Relaxed surfaces of CaSr2Na12C9N18 (P-3m1)

Miller indices refer to the conventional cell with roughly a = 10.4 Å, c = 6.4 Å. A slab's termination, or an adsorbate's site, needn't be the most stable one. Unless it was free, the lattice is the bulk crystal's, which may come from another functional.

A (11-20) slab (18 C, 2 Ca, 36 N, 24 Na and 4 Sr atoms), relaxed in r2SCAN with the first 24 atoms held:
84
Lattice="6.358 0 0 0 17.9886 0 0 0 27.4711" pbc="T T F"
N 1.369 0.967 12.802
N 4.989 17.021 12.802
N 0.729 4.991 12.867
N 3.59 7.016 12.893
N 2.768 10.972 12.893
N 5.629 12.997 12.867
C 2.068 1.473 13.677
Na 5.292 1.481 13.692
C 0 4.497 13.722
Na 3.179 4.497 13.722
C 0 13.491 13.722
Na 3.179 13.491 13.722
Na 1.066 16.507 13.692
C 4.29 16.516 13.677
Na 1.066 7.513 13.753
C 4.29 7.522 13.768
C 2.068 10.467 13.768
Na 5.292 10.476 13.753
N 2.768 1.978 14.552
N 5.629 4.003 14.578
N 4.989 8.027 14.643
N 1.369 9.962 14.643
N 0.729 13.986 14.578
N 3.59 16.011 14.552
N 3.1 2.203 8.249
N 3.258 15.785 8.249
Na 5.199 1.342 8.581
Na 1.158 16.646 8.581
C 2.221 1.62 8.828
C 4.137 16.369 8.828
N 1.308 1.018 9.473
N 5.05 16.97 9.473
Na 3.179 0 10.962
Ca 0 0 11.078
Sr 2.146 5.953 11.147
Sr 4.212 12.036 11.147
N 5.003 2.035 11.223
Na 1.296 2.727 11.226
C 4.343 3.058 11.243
N 0.777 8.038 11.209
C 0 8.994 11.196
N 5.581 9.951 11.209
C 2.015 14.931 11.243
Na 5.062 15.262 11.226
N 1.355 15.954 11.223
N 3.67 4.102 11.289
N 2.688 13.887 11.289
Na 5.277 5.879 11.767
Na 3.179 8.994 11.761
Na 1.081 12.11 11.767
Na 3.179 0 15.822
Na 0.853 2.745 15.948
N 3.101 5.295 15.943
N 3.257 12.693 15.943
Na 5.505 15.243 15.948
C 0 0 16.085
N 5.505 0.893 16.063
C 2.261 6.173 16.082
C 4.097 11.815 16.082
N 0.853 17.095 16.063
N 1.423 7.077 16.192
N 4.935 10.911 16.192
Ca 0 8.994 16.403
Na 5.458 6.012 16.499
Na 3.179 8.994 16.537
Na 0.9 11.977 16.499
Sr 4.054 3.073 16.632
Sr 2.304 14.915 16.632
N 5.054 8.011 18.041
N 1.304 9.978 18.041
N 1.919 3.328 18.143
N 5.91 4.037 18.058
N 0.448 13.952 18.058
N 4.439 14.66 18.143
C 0.743 3.7 18.16
C 5.615 14.289 18.16
C 4.172 7.455 18.736
C 2.186 10.533 18.736
Na 1.148 7.559 18.835
Na 5.21 10.429 18.835
Na 3.611 4.675 19.333
Na 2.747 13.313 19.333
N 3.308 6.915 19.393
N 3.05 11.073 19.393

A (11-20) slab (18 C, 2 Ca, 36 N, 24 Na and 4 Sr atoms), relaxed in r2SCAN with the first 24 atoms held:
84
Lattice="6.358 0 0 0 17.9886 0 0 0 27.6273" pbc="T T F"
N 4.989 8.027 12.893
N 1.369 9.962 12.893
N 2.768 1.978 12.984
N 5.629 4.003 12.958
N 0.729 13.986 12.958
N 3.59 16.011 12.984
Na 5.292 1.481 13.844
C 0 4.497 13.814
Na 3.179 4.497 13.814
Na 1.066 7.513 13.783
C 4.29 7.522 13.768
C 2.068 10.467 13.768
Na 5.292 10.476 13.783
C 0 13.491 13.814
Na 3.179 13.491 13.814
Na 1.066 16.507 13.844
C 2.068 1.473 13.859
C 4.29 16.516 13.859
N 3.59 7.016 14.643
N 2.768 10.972 14.643
N 1.369 0.967 14.734
N 0.729 4.991 14.669
N 5.629 12.997 14.669
N 4.989 17.021 14.734
Na 3.421 3.948 8.127
Na 1.74 16.335 8.065
N 1.277 4.626 8.196
N 1.076 0.508 8.25
C 1.989 1.07 8.819
C 0.24 4.436 8.773
Na 5.175 0.377 8.953
N 0.04 15.069 9.309
C 5.238 15.479 9.294
N 2.914 1.648 9.438
N 5.544 4.2 9.437
N 4.075 15.919 9.403
Na 0.978 2.83 10.631
Sr 2.168 14.981 10.93
Sr 4.172 3.037 11.075
Na 5.6 5.777 11.259
N 1.419 7.214 11.28
Ca 6.355 8.983 11.332
N 4.952 10.843 11.278
C 4.13 11.778 11.297
Na 3.163 0.059 11.395
N 5.639 0.948 11.382
C 2.121 6.183 11.352
N 3.31 12.682 11.355
C 0.092 0.025 11.492
N 2.801 5.184 11.467
N 0.889 17.088 11.609
Na 3.166 8.96 11.667
Na 0.915 12.029 11.676
Na 5.465 15.299 11.681
Na 5.465 6.304 15.946
Na 0.915 3.035 15.951
N 0.889 8.094 16.019
Na 3.166 17.954 15.96
C 0.092 9.02 16.136
Na 3.163 9.053 16.232
N 5.639 9.942 16.245
N 2.801 14.179 16.16
N 4.952 1.848 16.349
C 4.13 2.783 16.33
N 3.31 3.688 16.273
C 2.121 15.177 16.275
N 1.419 16.208 16.347
Ca 6.355 17.977 16.296
Na 5.6 14.771 16.368
Sr 4.172 12.032 16.553
Sr 2.168 5.987 16.698
Na 0.978 11.824 16.996
N 4.075 6.924 18.224
N 2.914 10.642 18.189
N 5.544 13.194 18.19
N 0.04 6.074 18.318
C 5.238 6.485 18.333
Na 5.175 9.371 18.675
C 1.989 10.064 18.808
C 0.24 13.43 18.854
N 1.076 9.502 19.377
N 1.277 13.62 19.432
Na 3.421 12.942 19.5
Na 1.74 7.341 19.563

A (11-21) slab (27 C, 3 Ca, 54 N, 36 Na and 6 Sr atoms), relaxed in r2SCAN with the first 60 atoms held:
126
Lattice="12.1773 0 0 -1.1093 12.1267 0 0 0 29.5986" pbc="T T F"
Sr 1.075 5.625 12.097
Na 7.196 5.687 12.112
Na 0.526 11.721 12.16
C 6.704 11.714 12.165
N 0.336 3.302 12.57
N 8.504 3.38 12.585
N 7.815 11.433 12.607
C 5.543 8.258 12.734
C -0.03 2.152 12.805
Na 6.112 2.249 12.833
Na -0.587 8.304 12.798
N 11.783 1.003 13.041
N 3.314 5.097 13.012
N 3.687 1.106 13.09
C 4.425 4.848 13.473
Na 10.513 4.848 13.473
Na 3.87 10.911 13.473
Ca 9.959 10.911 13.473
N 5.535 4.599 13.934
N 5.162 8.59 13.855
N 9.244 8.693 13.904
Na 9.437 1.392 14.147
Na 2.738 7.447 14.112
C 8.879 7.544 14.14
C 3.306 1.438 14.211
N -0.075 10.39 14.339
N 0.345 6.316 14.36
N 8.514 6.394 14.375
Na 1.654 4.009 14.833
Sr 7.775 4.071 14.848
C 1.037 10.109 14.781
Na 7.214 10.101 14.785
N 2.148 9.828 15.223
N 2.925 1.769 15.331
N 7.02 1.753 15.282
Na 0.551 0.603 15.483
C 6.639 0.603 15.483
C -0.004 6.667 15.483
Na 6.085 6.667 15.483
N 9.244 11.564 15.636
N 10.021 3.505 15.744
N 5.149 11.58 15.685
Sr 4.394 9.262 16.119
Na 10.515 9.324 16.134
Na 4.955 3.232 16.182
C 11.133 3.225 16.186
N 0.066 2.943 16.628
N 3.655 6.939 16.592
N -0.353 7.017 16.607
C 3.29 5.789 16.827
Na 2.733 11.941 16.82
C 8.863 11.895 16.756
Na 9.431 5.886 16.855
N 6.634 8.734 17.033
N 2.925 4.64 17.063
N 7.007 4.743 17.112
Ca 2.21 2.422 17.494
Na 8.299 2.422 17.494
Na 1.656 8.485 17.494
C 7.744 8.485 17.494
Na 0.945 11.387 8.424
Na 9.759 8.405 8.703
N 3.246 10.516 8.676
C 3.788 9.416 8.78
N 7.514 11.694 8.871
N 4.288 8.3 8.992
C 7.6 10.492 8.951
N 7.653 9.251 9.108
N -0.42 9.581 9.145
Na 8.03 4.428 9.21
N -0.008 1.793 9.255
Ca 6.458 7.329 9.388
Na 1.627 8.546 9.379
C 1.052 1.399 9.693
Na 7.38 1.229 9.757
N 5.829 5.083 9.983
N 8.8 6.51 10.045
N 2.14 0.966 10.127
Na 10.42 0.467 10.169
C 5.568 3.89 10.209
C 11.257 9.861 10.236
N 9.062 2.702 10.29
N 5.35 2.706 10.444
Na 11.234 3.516 10.392
Na 5.551 10.016 10.376
Sr 4.389 0.265 10.601
C 9.863 6.232 10.614
Na 4.043 6.703 11.007
N 10.918 5.954 11.183
N 10.723 10.116 11.32
C 8.78 3.033 11.438
Na 8.392 9.084 11.497
N 6.016 7.925 11.648
Na 2.805 2.772 11.7
N 1.932 7.868 11.733
N 2.48 10.26 11.739
N 5.578 11.987 11.732
C 2.22 9.079 11.757
Na 6.268 11.316 17.717
N 9.625 0.085 17.905
N 8.886 8.276 17.913
N 0.416 12.069 17.877
N 4.372 1.762 18.098
Na 0.51 4.695 18.23
C 6.408 5.073 18.159
C 0.025 10.95 18.175
C 5.536 1.57 18.422
N -0.386 9.805 18.462
N 3.88 10.054 18.677
N 6.693 1.382 18.755
Na 11.602 1.795 18.766
Na 5.221 7.6 18.831
Na 9.485 10.344 18.84
Sr 10.923 7.457 18.944
N 10.447 5.104 19.094
N 5.804 5.395 19.166
C 10.025 3.982 19.393
C 4.846 10.365 19.41
N 1.285 2.98 19.596
N 9.625 2.85 19.65
Na 4.394 3.672 19.849
Na 3.632 0.109 19.865
N 5.848 10.701 20.038
Sr 8.352 0.785 20.239
C 2.143 2.486 20.359
N 3.036 2.016 21.046

A (0001) slab (18 C, 2 Ca, 36 N, 24 Na and 4 Sr atoms), relaxed in r2SCAN with the first 32 atoms held:
84
Lattice="10.3857 0 0 -5.1929 8.9943 0 0 0 28.116" pbc="T T F"
Na 2.566 1.481 11.945
Na 7.82 1.481 11.945
Na 0 5.996 11.89
Na 5.193 6.032 11.945
N 0 1.935 12.248
N -3.517 8.027 12.248
N 3.517 8.027 12.248
C 0 2.945 12.947
C -2.642 7.522 12.947
C 2.642 7.522 12.947
Sr 5.193 2.998 13.054
N 0 3.956 13.647
N -1.767 7.016 13.647
N 1.767 7.016 13.647
Na 0 0 14.058
Na 5.193 0 14.058
Na -2.596 4.497 14.058
Na 2.596 4.497 14.058
N 3.426 1.978 14.469
N 6.96 1.978 14.469
N 5.193 5.038 14.469
Sr 0 5.996 15.062
C 2.551 1.473 15.169
C 7.835 1.473 15.169
C 5.193 6.049 15.169
N 1.676 0.967 15.868
N 8.71 0.967 15.868
N 5.193 7.059 15.868
Na 0 2.962 16.171
Na 5.193 2.998 16.226
Na -2.627 7.513 16.171
Na 2.627 7.513 16.171
N 3.14 1.802 7.841
N 7.245 1.802 7.841
N 5.193 5.355 7.858
Na 5.193 0.968 8.229
Na 3.439 3.998 8.237
Na 6.946 3.998 8.237
Sr 0 5.994 8.655
C 2.458 1.414 8.776
C 7.928 1.414 8.776
C 5.193 6.15 8.784
N 1.772 1.024 9.733
N 8.614 1.024 9.733
N 5.193 6.95 9.731
N -1.735 4.991 9.938
N 1.735 4.991 9.938
N 0 7.998 9.941
Na 0 2.793 9.987
Na -2.775 7.598 9.985
Na 2.775 7.598 9.985
Ca 0 0.001 10.816
C -2.508 4.546 10.816
C 2.508 4.546 10.816
C 0 8.891 10.817
N 5.193 0.768 11.664
N 3.263 4.112 11.664
N 7.123 4.112 11.664
N -1.929 4.958 16.397
N 1.929 4.958 16.397
N 0 8.267 16.417
C 5.193 0.208 17.2
C 2.723 4.471 17.184
C 7.662 4.471 17.184
Ca 5.193 8.972 17.263
N 3.552 3.961 17.956
N 6.833 3.961 17.956
N 5.193 1.097 18.07
Na 2.431 1.619 18.056
Na 7.955 1.619 18.056
Na 5.193 6.1 18.07
N 0 2.018 18.411
N -3.532 8.035 18.69
N 3.532 8.035 18.69
Na 0 7.814 19.16
C -2.674 7.374 19.333
C 2.674 7.374 19.333
Sr 5.193 3.103 19.414
C 0 2.475 19.579
N -1.841 6.739 19.948
N 1.841 6.739 19.948
Na 0 0.083 20.243
Na 0 5.191 20.437
N 0 2.828 20.742

A (12-31) slab (36 C, 4 Ca, 72 N, 48 Na and 8 Sr atoms), relaxed in r2SCAN with the first 94 atoms held:
168
Lattice="12.1773 0 0 -2.2104 16.2688 0 0 0 30.5986" pbc="T T F"
N -1.106 10.358 11.986
N -1.815 15.837 11.978
N 6.267 15.786 11.97
Ca 1.109 1.805 12.301
Na 7.198 1.805 12.301
C 0.004 9.94 12.301
Na 6.093 9.94 12.301
N 1.824 4.042 12.624
N 5.919 4.093 12.633
N 1.114 9.521 12.616
C 1.139 13.397 12.733
C 2.205 5.199 12.785
Na 8.335 5.269 12.822
Na 7.175 13.439 12.824
N 3.253 1.026 12.946
N 2.586 6.356 12.947
N 10.682 6.42 13.041
C 4.364 0.631 13.29
Na 10.542 0.628 13.298
Sr 3.354 8.695 13.275
Na 9.41 8.719 13.333
N 5.476 0.235 13.634
N 4.084 11.035 13.621
N 8.092 11.062 13.696
Na -0.551 4.064 13.8
C 5.538 4.064 13.8
Na -1.656 12.199 13.8
C 4.433 12.199 13.8
N 0.774 13.335 13.905
N 5.6 7.894 13.967
N 4.782 13.362 13.979
Na 0.534 7.501 14.303
C 6.712 7.498 14.311
Na -0.544 15.678 14.267
Sr 5.512 15.703 14.326
N 0.394 1.708 14.559
N 8.49 1.773 14.654
N 7.823 7.102 14.655
Na 2.741 2.86 14.779
C 8.871 2.93 14.815
Na 1.691 10.959 14.777
C 7.727 11.001 14.868
N 5.158 4.036 14.967
N 9.253 4.087 14.976
N 7.751 14.877 14.984
Na 3.878 6.324 15.299
Ca 9.967 6.324 15.299
Na 2.773 14.458 15.299
C 8.862 14.458 15.299
N 2.599 8.611 15.631
N 10.681 8.56 15.622
N 9.972 14.039 15.614
C 0.03 1.646 15.731
Na 6.066 1.689 15.822
C -1.114 9.717 15.783
Na 5.016 9.787 15.82
N -0.066 5.545 15.944
N -0.733 10.875 15.945
N 7.362 10.939 16.039
C 1.045 5.15 16.288
Na 7.222 5.146 16.296
Sr 0.034 13.213 16.272
Na 6.091 13.238 16.331
N 2.157 4.754 16.632
N 0.764 15.554 16.619
N 4.773 15.581 16.694
C 3.324 0.449 16.798
Na 9.412 0.449 16.798
C 2.219 8.583 16.798
Na 8.307 8.583 16.798
N 11.842 1.585 16.903
N 3.673 1.612 16.977
N 2.28 12.412 16.965
Na 10.524 3.928 17.265
Sr 4.403 3.952 17.324
C 3.392 12.016 17.309
Na 9.392 12.02 17.301
N 9.252 6.227 17.557
N 5.17 6.291 17.652
N 4.503 11.621 17.653
Na -0.579 7.379 17.777
C 5.551 7.449 17.813
Na -1.629 15.477 17.774
C 4.407 15.52 17.866
N 6.642 3.127 17.982
N 1.838 8.555 17.965
N 5.933 8.605 17.974
Na 1.664 2.708 18.297
C 7.753 2.708 18.297
Na 0.559 10.842 18.297
Ca 6.647 10.842 18.297
N 8.863 2.289 18.612
N -0.721 13.13 18.629
N 7.362 13.079 18.62
Sr 0.816 6.52 8.278
N 9.906 14.757 8.257
C -1.115 14.497 8.541
N 0.73 4.023 8.609
N 0.306 8.928 8.82
N 0.053 14.242 8.873
Na 5.109 14.71 8.947
C 0.812 10.032 9.076
Na 8.308 1.622 9.21
C 1.169 3.024 9.187
Ca 2.082 13.406 9.262
N 1.307 11.112 9.379
Na 11.847 0.436 9.533
N 2.784 6.92 9.527
Na 8.277 13.912 9.549
N 3.083 15.689 9.634
N 7.029 15.881 9.629
C 5.654 0.584 9.785
Na 9.635 5.348 9.835
C 3.523 5.971 9.778
N 1.56 2.078 9.886
N 6.04 1.747 9.958
N 4.317 12.766 10.043
N 4.273 5.049 10.06
Sr 6.5 4.196 10.208
Na 10.594 8.716 10.172
C 5.451 12.433 10.374
Na -0.44 12.532 10.536
Na 0.597 15.93 10.512
N 8.891 3.316 10.726
N 7.691 6.386 10.654
N -0.731 6.523 10.692
N 6.597 12.128 10.713
C 6.657 15.838 10.808
Na 0.349 4.437 10.897
C 7.953 7.571 10.851
Na 1.291 7.904 10.931
Na 3.684 2.953 11.085
N 8.241 8.749 11.065
C 9.971 2.999 11.256
Sr 8.763 11.17 11.359
Na 2.628 11.379 11.414
N 1.538 13.49 11.572
N 9.646 13.502 11.643
N 11.032 2.711 11.786
C 10.009 14.674 11.812
C 11.06 6.477 11.877
Na 3.712 14.63 11.876
Na 4.934 6.151 12.146
Na 2.546 6.323 18.73
C 8.687 6.26 18.679
C 7.813 14.236 18.65
Na 1.703 14.254 18.694
N 8.255 15.383 18.671
N 8.787 10.143 18.856
N -1.086 9.286 19.049
C 9.965 9.716 18.958
N 3.97 15.359 19.004
Na 3.955 9.481 19.218
Na 5.863 1.335 19.396
Sr 10.859 1.405 19.671
Na 5.202 13.195 19.744
N 8.134 6.309 19.751
C -1.31 13.16 19.756
N 2.518 4.324 19.925
C 1.48 3.722 20.205
N 0.463 3.006 20.259
Na 5.926 6.491 20.298
Na 8.051 8.498 20.444
N 5.901 11.071 20.597
Na 8.374 11.977 20.614
N 10.289 13.197 20.807
C 5.77 9.868 20.902
N 5.638 8.666 21.093
